Relaxed structures from a DFT study of these cases:
- (cyclopentadienyl)tris(dimethylamido)hafnium adsorbed on a full inhibitor layer of butyl(dimethylamino)dimethylsilane (bound by SiMe2(nBu)(NMe2) → SiC8H20N* + ½ H2; 2.0 per nm²) on bare W(110)
- the reaction HfCp(NMe2)3 → C11H22HfN3* + H* (by C-H scission; HfCp(NMe2)3 = (cyclopentadienyl)tris(dimethylamido)hafnium) at a full inhibitor layer of butyl(dimethylamino)dimethylsilane (bound by SiMe2(nBu)(NMe2) → SiC8H20N* + ½ H2; 2.0 per nm²) on bare W(110)
- the reaction HfCp(NMe2)3 → Hf(C5H5)(NMe2)2* + NMe2* (HfCp(NMe2)3 = (cyclopentadienyl)tris(dimethylamido)hafnium) at a full inhibitor layer of butyl(dimethylamino)dimethylsilane (bound by SiMe2(nBu)(NMe2) → SiC8H20N* + ½ H2; 2.0 per nm²) on bare W(110)
- the reaction [C8H20NSi]* + HfCp(NMe2)3 → NMe2* + [C8H20NSi]Hf(C5H5)(NMe2)2* (HfCp(NMe2)3 = (cyclopentadienyl)tris(dimethylamido)hafnium) at a full inhibitor layer of butyl(dimethylamino)dimethylsilane (bound by SiMe2(nBu)(NMe2) → SiC8H20N* + ½ H2; 2.0 per nm²) on bare W(110)
- (cyclopentadienyl)tris(dimethylamido)hafnium adsorbed on a full inhibitor layer of butyl(dimethylamino)dimethylsilane (bound by SiMe2(nBu)(NMe2) → SiC8H20N* + ½ H2; 2.0 per nm²), less one molecule per cell, on bare W(110)
- the reaction HfCp(NMe2)3 → C11H22HfN3* + H* (by C-H scission; HfCp(NMe2)3 = (cyclopentadienyl)tris(dimethylamido)hafnium) at a full inhibitor layer of butyl(dimethylamino)dimethylsilane (bound by SiMe2(nBu)(NMe2) → SiC8H20N* + ½ H2; 2.0 per nm²), less one molecule per cell, on bare W(110)
- the reaction HfCp(NMe2)3 → Hf(C5H5)(NMe2)2* + NMe2* (HfCp(NMe2)3 = (cyclopentadienyl)tris(dimethylamido)hafnium) at a full inhibitor layer of butyl(dimethylamino)dimethylsilane (bound by SiMe2(nBu)(NMe2) → SiC8H20N* + ½ H2; 2.0 per nm²), less one molecule per cell, on bare W(110)
- the reaction [C8H20NSi]* + HfCp(NMe2)3 → NMe2* + [C8H20NSi]Hf(C5H5)(NMe2)2* (HfCp(NMe2)3 = (cyclopentadienyl)tris(dimethylamido)hafnium) at a full inhibitor layer of butyl(dimethylamino)dimethylsilane (bound by SiMe2(nBu)(NMe2) → SiC8H20N* + ½ H2; 2.0 per nm²), less one molecule per cell, on bare W(110)

They can include metastable forms and reference structures, such as a clean host or a free molecule. Learned potentials proposed many of the starting structures, and made any amorphous part.

A slab (C35H83HfN6Si3W84), relaxed in r2SCAN+rVV10 with the first 42 atoms held:
212
Lattice="12.9382 0 0 -5.9863 11.47 0 0 0 30" pbc="T T F"
W 3.862 0.273 6
W 11.586 0.819 6
W 6.373 1.365 6
W 1.159 1.912 6
W 8.883 2.458 6
W 3.669 3.004 6
W -1.545 3.55 6
W 6.179 4.096 6
W 0.965 4.643 6
W 8.69 5.189 6
W 3.476 5.735 6
W -1.738 6.281 6
W 5.986 6.827 6
W 0.772 7.374 6
W 8.497 7.92 6
W 3.283 8.466 6
W -1.931 9.012 6
W 5.793 9.558 6
W 0.579 10.104 6
W -4.635 10.651 6
W 3.09 11.197 6
W 0 0 8.235
W 7.724 0.546 8.235
W 2.51 1.092 8.235
W 10.235 1.639 8.235
W 5.021 2.185 8.235
W -0.193 2.731 8.235
W 7.531 3.277 8.235
W 2.317 3.823 8.235
W 10.042 4.37 8.235
W 4.828 4.916 8.235
W -0.386 5.462 8.235
W 7.338 6.008 8.235
W 2.124 6.554 8.235
W -3.09 7.101 8.235
W 4.635 7.647 8.235
W -0.579 8.193 8.235
W 7.145 8.739 8.235
W 1.931 9.285 8.235
W -3.283 9.832 8.235
W 4.441 10.378 8.235
W -0.772 10.924 8.235
W 3.848 0.263 10.468
W 11.587 0.824 10.485
W 6.37 1.36 10.459
W 1.152 1.904 10.471
W 8.88 2.457 10.464
W 3.675 3.018 10.469
W -1.562 3.547 10.468
W 6.183 4.092 10.458
W 0.969 4.654 10.478
W 8.7 5.199 10.464
W 3.479 5.74 10.488
W -1.715 6.29 10.474
W 5.985 6.817 10.479
W 0.773 7.372 10.469
W 8.496 7.929 10.475
W 3.279 8.454 10.48
W -1.937 9.003 10.481
W 5.799 9.56 10.488
W 0.571 10.085 10.477
W -4.642 10.645 10.468
W 3.098 11.211 10.469
W 7.7 0.544 12.623
W 2.534 1.083 12.592
W 5.025 2.147 12.617
W -0.172 2.744 12.617
W 7.535 3.272 12.568
W 2.343 3.838 12.644
W 10.033 4.401 12.619
W -0.359 5.465 12.611
W 7.331 5.993 12.618
W -3.134 7.101 12.641
W 1.931 9.321 12.598
W 4.438 10.41 12.633
W -0.8 10.906 12.62
W 12.897 0.036 12.714
W 10.181 1.641 12.736
W 4.882 4.857 12.711
W 2.187 6.542 12.71
W 4.641 7.68 12.678
W 7.118 8.74 12.651
W -3.27 9.827 12.681
W -0.569 8.21 12.753
C -3.602 8.58 14.523
C 0.064 1.326 14.573
H -0.034 2.476 14.609
C 3.316 7.018 14.641
H -3.439 7.438 14.617
H 2.148 3.326 14.746
H 4.429 7.287 14.679
H 9.39 3.823 15.014
H 8.347 8.642 15.013
H 1.023 1.225 15.09
N 10.161 1.855 15.118
H 4.318 2.673 15.091
N 4.988 4.694 15.078
H 7.07 4.972 15.239
H 0.179 6.318 15.233
H 2.913 7.837 15.243
N -0.728 8.211 15.167
H 6.071 2.894 15.267
H -1.787 3.735 15.268
H 8.774 0.263 15.369
H 8.068 1.885 15.367
H -1.588 6.276 15.371
H 6.136 6.465 15.379
H 0.518 9.92 15.396
H 4.714 10.163 15.364
H -1.208 11.34 15.4
C 10.199 3.275 15.535
H 1.335 8.362 15.503
H 2.812 0.926 15.609
C 5.093 3.297 15.552
C 2.136 4.077 15.573
H 1.121 4.468 15.628
Si 3.429 5.432 15.615
C 8.924 1.291 15.707
C 6.148 5.41 15.654
C -0.692 6.819 15.677
Si -2.239 9.065 15.718
Si 11.622 0.986 15.768
C 0.433 8.903 15.775
H 7.003 9.66 16.079
C 5.133 10.715 16.22
C -1.822 10.842 16.163
C 2.924 0.233 16.453
H 2.309 3.451 16.457
H -3.984 11.105 16.46
H 5 3.24 16.644
H 10.036 3.373 16.615
H 5.231 8.034 16.644
H 6.166 5.31 16.745
H 8.968 1.319 16.806
H -0.596 6.797 16.77
C 6.253 9.889 16.846
H 0.354 8.913 16.874
H 4.32 10.816 16.95
H -1.198 10.769 17.064
H -0.43 2.803 17.246
H -3.011 7.285 17.331
C -0.866 1.812 17.404
H 7.545 7.424 17.391
C -2.678 8.322 17.397
C 5.722 8.595 17.444
H 7.712 3.611 17.451
C 3.52 5.765 17.479
H 1.898 7.19 17.504
H 6.774 10.459 17.626
H 6.766 1.134 17.735
H 4.297 6.492 17.723
C 2.994 1.025 17.758
H 3.926 1.599 17.786
H 2.177 1.754 17.776
H 1.386 5.544 17.804
H -3.493 8.901 17.839
H -0.115 1.21 17.924
H 3.798 4.833 17.992
C 2.181 6.267 18.025
H 11.217 1.925 18.079
C 6.79 7.746 18.112
H -1.837 8.364 18.097
H 4.934 8.835 18.168
C 7.198 3.233 18.321
H 2.755 10.171 18.34
H -1.898 4.688 18.351
H 9.281 4.879 18.398
C 6.699 1.922 18.471
H 6.361 6.852 18.571
H 7.304 8.308 18.898
C 2.895 0.155 19.005
C 10.166 4.746 19.021
H -4.035 11.071 19.018
H 1.296 10.831 19.098
H -2.283 10.89 19.052
H 4.981 10.972 19.166
C 2.344 10.59 19.274
C 6.909 3.951 19.508
C 2.178 6.541 19.525
H 0.56 7.985 19.496
H -2.646 5.661 19.621
N 9.07 0.276 19.73
H 7.181 4.976 19.713
C 6.111 1.82 19.753
H 0.037 6.328 19.795
H 2.964 7.269 19.758
H 2.94 0.76 19.913
N 10.063 3.575 19.866
H -0.778 3.263 20.032
C 0.827 7.054 20.007
H 2.378 9.782 20.021
C 4.453 11.368 20.044
H 2.443 5.622 20.059
H 5.655 0.936 20.178
Hf 8.555 2.202 20.201
H 11.016 0.754 20.404
C 6.234 3.078 20.394
C -1.659 3.47 20.661
H 4.484 10.594 20.826
H 0.821 7.251 21.08
H -1.462 4.411 21.198
H 11.197 2.679 21.409
H 5.891 3.32 21.388
N 8.694 2.059 22.232
H 8.814 4.149 22.426
H 2.575 11.448 22.417
C 8.537 0.872 23.042
C 8.685 3.257 23.046
H 7.584 0.873 23.596
H 7.744 3.368 23.609
H 9.34 0.789 23.79
H 9.501 3.247 23.784

A slab (C35H83HfN6Si3W84), relaxed in r2SCAN+rVV10 with the first 42 atoms held:
212
Lattice="12.9382 0 0 -5.9863 11.47 0 0 0 30" pbc="T T F"
W 3.862 0.273 6
W 11.586 0.819 6
W 6.373 1.365 6
W 1.159 1.912 6
W 8.883 2.458 6
W 3.669 3.004 6
W -1.545 3.55 6
W 6.179 4.096 6
W 0.965 4.643 6
W 8.69 5.189 6
W 3.476 5.735 6
W -1.738 6.281 6
W 5.986 6.827 6
W 0.772 7.374 6
W 8.497 7.92 6
W 3.283 8.466 6
W -1.931 9.012 6
W 5.793 9.558 6
W 0.579 10.104 6
W -4.635 10.651 6
W 3.09 11.197 6
W 0 0 8.235
W 7.724 0.546 8.235
W 2.51 1.092 8.235
W 10.235 1.639 8.235
W 5.021 2.185 8.235
W -0.193 2.731 8.235
W 7.531 3.277 8.235
W 2.317 3.823 8.235
W 10.042 4.37 8.235
W 4.828 4.916 8.235
W -0.386 5.462 8.235
W 7.338 6.008 8.235
W 2.124 6.554 8.235
W -3.09 7.101 8.235
W 4.635 7.647 8.235
W -0.579 8.193 8.235
W 7.145 8.739 8.235
W 1.931 9.285 8.235
W -3.283 9.832 8.235
W 4.441 10.378 8.235
W -0.772 10.924 8.235
W 3.853 0.269 10.472
W 11.591 0.828 10.482
W 6.374 1.364 10.463
W 1.157 1.906 10.471
W 8.882 2.455 10.468
W 3.677 3.021 10.476
W -1.562 3.541 10.472
W 6.182 4.091 10.465
W 0.968 4.654 10.473
W 8.698 5.191 10.471
W 3.478 5.742 10.484
W -1.715 6.288 10.466
W 5.985 6.812 10.477
W 0.771 7.374 10.472
W 8.493 7.925 10.47
W 3.276 8.456 10.475
W -1.937 9.002 10.482
W 5.796 9.558 10.471
W 0.572 10.087 10.478
W -4.639 10.647 10.471
W 3.099 11.213 10.47
W 7.71 0.546 12.622
W 2.524 1.102 12.627
W 5.016 2.168 12.628
W -0.153 2.753 12.628
W 7.537 3.263 12.598
W 2.346 3.861 12.627
W 10.034 4.382 12.621
W -0.364 5.473 12.606
W 7.32 5.966 12.617
W -3.127 7.083 12.627
W 4.639 7.689 12.647
W 1.925 9.325 12.597
W 4.46 10.409 12.613
W -0.807 10.921 12.615
W 12.915 0.022 12.68
W 4.853 4.877 12.75
W 2.167 6.545 12.706
W 7.141 8.733 12.652
W -3.274 9.835 12.663
W 10.215 1.628 12.762
W -0.602 8.23 12.762
C -3.791 8.535 14.419
C 0.271 1.278 14.526
H -3.629 7.384 14.529
H 0.119 2.414 14.624
C 3.222 7.217 14.598
H 4.3 7.611 14.663
H 8.13 8.594 14.883
H 1.255 1.182 15.023
N 10.32 1.646 15.148
N 4.964 4.93 15.125
H 2.714 8.031 15.131
H 2.174 3.592 15.16
H 9.471 3.577 15.243
H 7.05 5.274 15.161
N -0.851 8.427 15.2
H 8.983 -0.001 15.344
H 4.302 2.916 15.336
H 6.069 6.745 15.343
H 4.63 10.106 15.284
H 6.058 3.146 15.391
H -1.699 3.557 15.374
H 0.458 6.807 15.417
H 1.145 9.097 15.4
H -0.043 10.391 15.389
H 8.239 1.592 15.49
H -1.25 6.356 15.461
H 6.305 9.838 15.538
H 3.748 0.018 15.55
C 6.137 5.692 15.621
Si 11.83 0.758 15.685
C 9.125 1.001 15.748
C 10.328 3.034 15.669
C 5.096 3.571 15.702
Si 3.433 5.722 15.699
Si -2.514 9.006 15.717
C 0.148 9.378 15.747
H 1.103 4.827 15.796
C -0.524 7.105 15.787
C 2.107 4.412 15.89
C 5.457 10.401 15.946
C -2.556 10.784 16.325
H -3.643 10.95 16.421
H 6.233 5.594 16.707
H 9.218 0.952 16.845
H 10.237 3.032 16.762
H 5.075 3.613 16.799
H 0.143 9.361 16.847
H 2.206 3.965 16.885
H -0.498 7.148 16.883
H -3.156 6.955 16.996
H 2.416 1.73 17.212
C -2.976 8.002 17.247
H -0.246 2.466 17.297
C -0.675 1.465 17.384
H 9.098 4.933 17.38
H 2.148 7.835 17.36
H 4.397 9.191 17.408
C 5.191 9.947 17.394
H 5.032 0.169 17.509
C 3.694 6.328 17.476
H 4.529 7.037 17.529
H 6.732 8.461 17.477
H -3.908 8.413 17.645
H 7.88 2.562 17.662
C -1.872 11.063 17.682
H 0.079 0.834 17.864
H 7.276 10.076 17.874
H 1.58 6.292 17.955
C 2.422 6.994 18.011
H -2.236 8.028 18.05
C 6.452 9.368 18.029
H 4.826 10.771 18.017
H 11.41 1.525 18.067
H 3.775 2.368 18.13
C 8.292 4.71 18.062
H 3.971 5.484 18.123
C 2.877 1.75 18.202
C 7.644 3.465 18.205
H -1.553 10.133 18.163
H -1.746 4.063 18.453
H -1.3 5.768 18.638
C 3.227 0.347 18.671
H -3.677 11.237 18.832
H 2.178 2.245 18.881
C 7.685 5.626 18.958
H 7.968 6.66 19.084
C 6.639 3.604 19.192
C -1.372 4.803 19.166
H 9.134 0.15 19.323
H 1.079 9.119 19.264
H -0.347 4.501 19.434
C 2.523 7.512 19.441
H 5.974 2.827 19.541
H 3.376 8.194 19.52
C 6.319 9.058 19.512
H 3.73 0.397 19.643
H 7.633 1.052 19.603
C 6.661 4.941 19.652
H 5.613 8.242 19.684
H 0.381 7.579 19.77
C 1.252 8.23 19.878
H 7.278 8.766 19.949
C 8.59 0.778 20.047
H 2.735 6.673 20.114
H 5.96 9.932 20.062
H 11.206 0.914 20.313
N -2.222 4.878 20.335
N 9.357 1.948 20.421
Hf 8.898 3.944 20.382
H 6.02 5.36 20.413
H 8.383 0.141 20.92
H -1.672 6.847 20.901
H 1.3 8.552 20.921
C 10.624 1.538 21.009
H 11.231 2.407 21.27
C -1.693 5.819 21.298
H -0.658 5.566 21.575
H 10.467 0.942 21.921
H 7.928 6.374 21.868
H -2.296 5.816 22.206
N 8.334 4.352 22.295
C 7.838 5.654 22.687
H 6.779 5.621 22.989
H 8.644 2.437 23.087
C 8.266 3.412 23.394
H 8.406 6.058 23.538
H 7.234 3.28 23.753
H 8.864 3.757 24.251

A slab (C35H83HfN6Si3W84), relaxed in r2SCAN+rVV10 with the first 42 atoms held:
212
Lattice="12.9382 0 0 -5.9863 11.47 0 0 0 30" pbc="T T F"
W 3.862 0.273 6
W 11.586 0.819 6
W 6.373 1.365 6
W 1.159 1.912 6
W 8.883 2.458 6
W 3.669 3.004 6
W -1.545 3.55 6
W 6.179 4.096 6
W 0.965 4.643 6
W 8.69 5.189 6
W 3.476 5.735 6
W -1.738 6.281 6
W 5.986 6.827 6
W 0.772 7.374 6
W 8.497 7.92 6
W 3.283 8.466 6
W -1.931 9.012 6
W 5.793 9.558 6
W 0.579 10.104 6
W -4.635 10.651 6
W 3.09 11.197 6
W 0 0 8.235
W 7.724 0.546 8.235
W 2.51 1.092 8.235
W 10.235 1.639 8.235
W 5.021 2.185 8.235
W -0.193 2.731 8.235
W 7.531 3.277 8.235
W 2.317 3.823 8.235
W 10.042 4.37 8.235
W 4.828 4.916 8.235
W -0.386 5.462 8.235
W 7.338 6.008 8.235
W 2.124 6.554 8.235
W -3.09 7.101 8.235
W 4.635 7.647 8.235
W -0.579 8.193 8.235
W 7.145 8.739 8.235
W 1.931 9.285 8.235
W -3.283 9.832 8.235
W 4.441 10.378 8.235
W -0.772 10.924 8.235
W 3.857 0.272 10.47
W 11.588 0.826 10.486
W 6.376 1.365 10.469
W 1.159 1.906 10.47
W 8.884 2.456 10.471
W 3.682 3.024 10.476
W -1.56 3.542 10.475
W 6.183 4.093 10.465
W 0.972 4.648 10.473
W 8.702 5.197 10.471
W 3.481 5.741 10.486
W -1.72 6.283 10.469
W 5.986 6.818 10.478
W 0.768 7.369 10.471
W 8.495 7.925 10.471
W 3.272 8.454 10.472
W -1.937 9.002 10.477
W 5.79 9.561 10.47
W 0.57 10.084 10.483
W -4.646 10.648 10.463
W 3.097 11.213 10.472
W 7.713 0.556 12.645
W 2.534 1.099 12.613
W 5.035 2.182 12.643
W -0.145 2.742 12.633
W 7.553 3.291 12.598
W 2.369 3.844 12.632
W 10.04 4.399 12.617
W -0.365 5.444 12.608
W 7.337 5.986 12.614
W 1.911 9.308 12.597
W -3.274 9.884 12.622
W 4.441 10.409 12.61
W 12.903 0.027 12.691
W 4.876 4.887 12.746
W 2.176 6.533 12.697
W -3.142 7.128 12.653
W 4.629 7.694 12.653
W -0.602 8.192 12.743
W 7.124 8.734 12.653
W -0.8 10.894 12.651
W 10.208 1.626 12.761
H 6.007 0.759 13.746
C -3.833 8.543 14.389
C 0.226 1.28 14.559
H 0.112 2.423 14.635
C 3.191 7.186 14.614
H -3.577 9.652 14.593
H 4.261 7.6 14.675
H 8.057 8.449 14.785
H 1.213 1.159 15.044
H -0.865 5.718 15.047
H 2.389 3.457 15.055
N -0.924 7.837 15.141
N 10.289 1.653 15.186
H 9.385 3.539 15.232
N 5.041 5.009 15.174
H 7.095 5.471 15.207
H 2.668 7.988 15.155
H 4.54 2.956 15.291
H 0.708 6.53 15.267
H 8.194 1.538 15.376
H -1.787 3.59 15.354
H 6.04 6.882 15.405
H 0.903 8.849 15.418
H 6.259 3.315 15.473
H 4.695 10.03 15.53
H 3.03 11.445 15.464
H 9.574 5.517 15.598
C -0.343 6.546 15.553
H -0.525 9.864 15.563
H 6.41 9.954 15.556
Si 11.805 0.8 15.741
C 10.261 3.047 15.674
C 5.251 3.658 15.728
Si 3.447 5.683 15.689
C 6.163 5.831 15.671
Si -2.674 7.89 15.699
C 9.085 1.022 15.759
C 2.278 4.217 15.847
C -0.12 8.883 15.803
H 5.287 0.391 15.916
H 1.227 4.503 15.864
C 5.564 10.426 16.072
C -3.243 6.252 16.39
H -0.424 6.39 16.64
H 10.173 3.089 16.77
H 2.507 3.704 16.793
H 5.142 3.659 16.826
H 6.265 5.733 16.764
C 5.003 0.808 16.878
H 9.094 1.108 16.856
H 4.125 1.44 16.931
H 8.715 6.408 16.851
H -0.101 8.736 16.89
H 1.193 11.018 16.866
H -2.232 10.009 16.972
H -2.577 5.858 17.162
C -2.699 9.044 17.196
H -0.356 2.613 17.293
H 8.097 8.581 17.322
C -0.656 1.568 17.409
H 1.706 7.396 17.375
H -4.45 10.273 17.429
C 3.558 6.294 17.494
C 5.551 9.959 17.532
H 4.209 7.174 17.569
H 5.747 8.879 17.563
H 0.212 1.025 17.794
H 7.57 3.258 17.815
C -4.113 9.282 17.752
H 1.512 5.747 17.911
H 3.45 9.645 17.893
C 0.86 11.169 17.896
N 5.742 0.647 17.964
C 2.157 6.629 18.015
H -2.069 8.578 17.967
H 3.999 5.515 18.129
H 6.382 10.418 18.073
H 11.505 1.52 18.178
H 3.996 11.277 18.225
H 0.556 10.207 18.32
C 4.279 10.223 18.322
H 7.698 0.058 18.48
H 2.287 1.631 18.534
C 7.365 3.289 18.876
H 5.741 4.801 19.03
H 3.387 0.413 19.187
H 2.458 3.954 19.286
H 0.087 7.989 19.318
C -4.201 9.169 19.274
C 2.847 1.338 19.432
H 8.083 7.103 19.363
C 6.408 4.106 19.519
C 2.068 7.105 19.461
H -3.107 7.294 19.462
H 2.588 8.061 19.565
H 7.777 9.57 19.617
H 8.814 1.811 19.707
H -3.422 9.793 19.728
Hf 5.654 1.707 19.813
N 3.762 2.395 19.847
H 0.084 6.299 19.817
C 8.879 7.734 19.769
C 4.473 9.884 19.795
C 8.017 2.523 19.877
C 0.621 7.247 19.921
H 4.809 8.851 19.915
C 3.046 3.611 20.149
H 2.594 6.4 20.114
H 2.119 1.095 20.219
H 5.237 10.531 20.235
H 3.737 4.406 20.426
H 3.557 10.003 20.376
C 6.459 3.84 20.91
H 8.826 7.679 20.858
H 2.342 3.463 20.981
H 0.549 7.555 20.966
H 1.885 11.441 21.001
N 5.775 0.139 21.118
C 7.458 2.864 21.131
H 1.04 9.91 21.239
C 1.033 10.978 21.502
H 3.722 0.025 21.58
H -1.422 9.936 21.576
H 5.844 4.298 21.67
C -1.323 11.003 21.826
H 7.735 2.442 22.085
H 1.207 11.047 22.588
H -1.186 11.071 22.916

A slab (C35H83HfN6Si3W84), relaxed in r2SCAN+rVV10 with the first 42 atoms held:
212
Lattice="12.9382 0 0 -5.9863 11.47 0 0 0 30" pbc="T T F"
W 3.862 0.273 6
W 11.586 0.819 6
W 6.373 1.365 6
W 1.159 1.912 6
W 8.883 2.458 6
W 3.669 3.004 6
W -1.545 3.55 6
W 6.179 4.096 6
W 0.965 4.643 6
W 8.69 5.189 6
W 3.476 5.735 6
W -1.738 6.281 6
W 5.986 6.827 6
W 0.772 7.374 6
W 8.497 7.92 6
W 3.283 8.466 6
W -1.931 9.012 6
W 5.793 9.558 6
W 0.579 10.104 6
W -4.635 10.651 6
W 3.09 11.197 6
W 0 0 8.235
W 7.724 0.546 8.235
W 2.51 1.092 8.235
W 10.235 1.639 8.235
W 5.021 2.185 8.235
W -0.193 2.731 8.235
W 7.531 3.277 8.235
W 2.317 3.823 8.235
W 10.042 4.37 8.235
W 4.828 4.916 8.235
W -0.386 5.462 8.235
W 7.338 6.008 8.235
W 2.124 6.554 8.235
W -3.09 7.101 8.235
W 4.635 7.647 8.235
W -0.579 8.193 8.235
W 7.145 8.739 8.235
W 1.931 9.285 8.235
W -3.283 9.832 8.235
W 4.441 10.378 8.235
W -0.772 10.924 8.235
W 3.861 0.272 10.472
W 11.59 0.828 10.48
W 6.378 1.365 10.471
W 1.164 1.907 10.468
W 8.885 2.456 10.47
W 3.679 3.016 10.48
W -1.563 3.544 10.466
W 6.184 4.092 10.464
W 0.972 4.653 10.47
W 8.699 5.194 10.473
W 3.477 5.742 10.483
W -1.722 6.285 10.467
W 5.984 6.814 10.476
W 0.767 7.374 10.476
W 8.493 7.921 10.471
W 3.271 8.451 10.474
W -1.936 9 10.481
W 5.788 9.555 10.463
W 0.572 10.085 10.489
W -4.64 10.654 10.467
W 3.096 11.214 10.473
W 7.73 0.563 12.639
W 5.022 2.176 12.625
W -0.148 2.758 12.611
W 7.557 3.262 12.606
W 2.356 3.874 12.626
W 10.043 4.38 12.613
W -0.37 5.456 12.604
W 7.325 5.969 12.614
W 7.127 8.717 12.65
W 1.905 9.302 12.628
W -3.269 9.875 12.62
W 4.467 10.4 12.603
W -0.815 10.915 12.647
W 12.921 0.007 12.659
W 2.514 1.106 12.66
W 4.862 4.887 12.737
W 2.158 6.554 12.711
W -3.138 7.109 12.653
W 4.621 7.691 12.656
W 10.251 1.605 12.774
W -0.625 8.175 12.758
H 0.969 10.694 13.737
C -3.865 8.512 14.35
C 0.46 1.303 14.428
H 0.27 2.442 14.545
C 3.201 7.211 14.621
H -3.586 9.616 14.577
H 4.273 7.625 14.679
H 8.019 8.438 14.743
H 1.473 1.245 14.898
H 2.304 3.537 15.065
N 4.998 4.936 15.133
H 7.075 5.301 15.14
N 10.506 1.538 15.185
N -0.997 7.983 15.236
H 2.681 8.012 15.17
H 4.392 2.898 15.271
H -0.708 5.885 15.284
H 8.438 1.212 15.398
H 6.13 3.178 15.388
H 9.416 3.319 15.361
H -1.769 3.549 15.375
H 6.083 6.759 15.366
H 3.412 11.202 15.436
H 9.645 5.445 15.476
H 0.759 6.862 15.467
H 0.701 9.192 15.535
H -0.821 10.084 15.531
C 6.166 5.701 15.621
H 5.202 9.923 15.621
H 6.917 10.023 15.611
Si 12.105 0.794 15.698
C 10.361 2.909 15.731
C 5.15 3.568 15.684
Si 3.449 5.697 15.685
C -0.291 6.79 15.743
Si -2.76 7.855 15.714
C 9.377 0.773 15.759
C 2.188 4.32 15.832
H 1.161 4.675 15.769
C -0.343 9.157 15.857
C 6.035 10.424 16.127
C 9.706 6.15 16.303
H 6.282 5.59 16.708
H 10.342 2.906 16.829
H 5.078 3.57 16.783
H 2.321 3.82 16.798
H 8.709 6.229 16.752
H -0.372 6.703 16.838
H 9.385 0.824 16.856
H 6.763 0.887 17.049
H -0.371 9.105 16.954
H -2.624 9.965 17.047
H -0.135 2.74 17.117
H -2.562 5.758 17.072
H 3.251 1.941 17.234
C -3.059 8.973 17.21
H -4.145 9.134 17.233
C -0.3 1.674 17.284
H 1.513 10.662 17.332
H 7.544 3.382 17.399
C 3.711 6.248 17.484
H 4.385 7.114 17.532
H 4.407 0.649 17.576
H 0.657 1.248 17.601
C 6.099 10.016 17.605
C 6.976 0.062 17.718
H 1.898 7.412 17.744
H 6.357 8.948 17.662
C 3.677 1.321 18.034
H 4.217 5.432 18.019
H 4.012 9.631 17.969
H 11.94 1.565 18.119
H 1.714 5.715 18.117
H 6.92 10.542 18.105
C 2.405 6.561 18.218
H 4.5 11.273 18.327
H 2.856 0.706 18.434
C 4.822 10.23 18.408
C 7.634 3.469 18.473
H -1.558 8.148 18.556
C -2.624 8.413 18.569
H -3.155 7.475 18.765
N 6.677 0.162 19.014
H 9.212 1.976 18.957
H 2.888 3.717 18.981
H 6.133 5.047 18.986
N 4.285 2.116 19.081
C 8.527 2.739 19.294
C 6.888 4.345 19.308
H 0.081 9.681 19.491
H 1.83 9.953 19.598
H -2.295 10.286 19.566
C 3.314 2.999 19.697
C 2.584 6.858 19.705
C -2.878 9.372 19.727
H -3.932 9.677 19.708
H 3.102 7.816 19.822
C 0.849 10.406 19.785
Hf 6.164 2.029 19.88
C 5.015 9.874 19.876
H 0.552 7.56 19.982
H 5.325 8.832 19.989
H 2.472 2.432 20.126
H 3.246 6.101 20.142
H 5.793 10.5 20.322
H 0.798 5.883 20.448
H 3.771 3.574 20.511
C 1.259 6.874 20.455
H 4.101 10.016 20.458
C 8.338 3.158 20.628
C 7.321 4.143 20.64
H 0.748 10.607 20.851
H 4.154 0.465 21.135
H -1.48 8.499 21.14
C -2.539 8.765 21.082
H -3.114 7.852 21.253
H 8.865 2.771 21.487
H 6.936 4.651 21.513
H 1.378 7.183 21.496
N 5.782 1.616 21.84
H -2.754 9.455 21.9
C 4.627 0.756 22.075
H -1.065 11.306 22.602
H 3.871 1.26 22.694
H 7.21 2.661 22.978
C 6.361 1.994 23.11
H 6.706 1.113 23.67
H 5.623 2.505 23.746
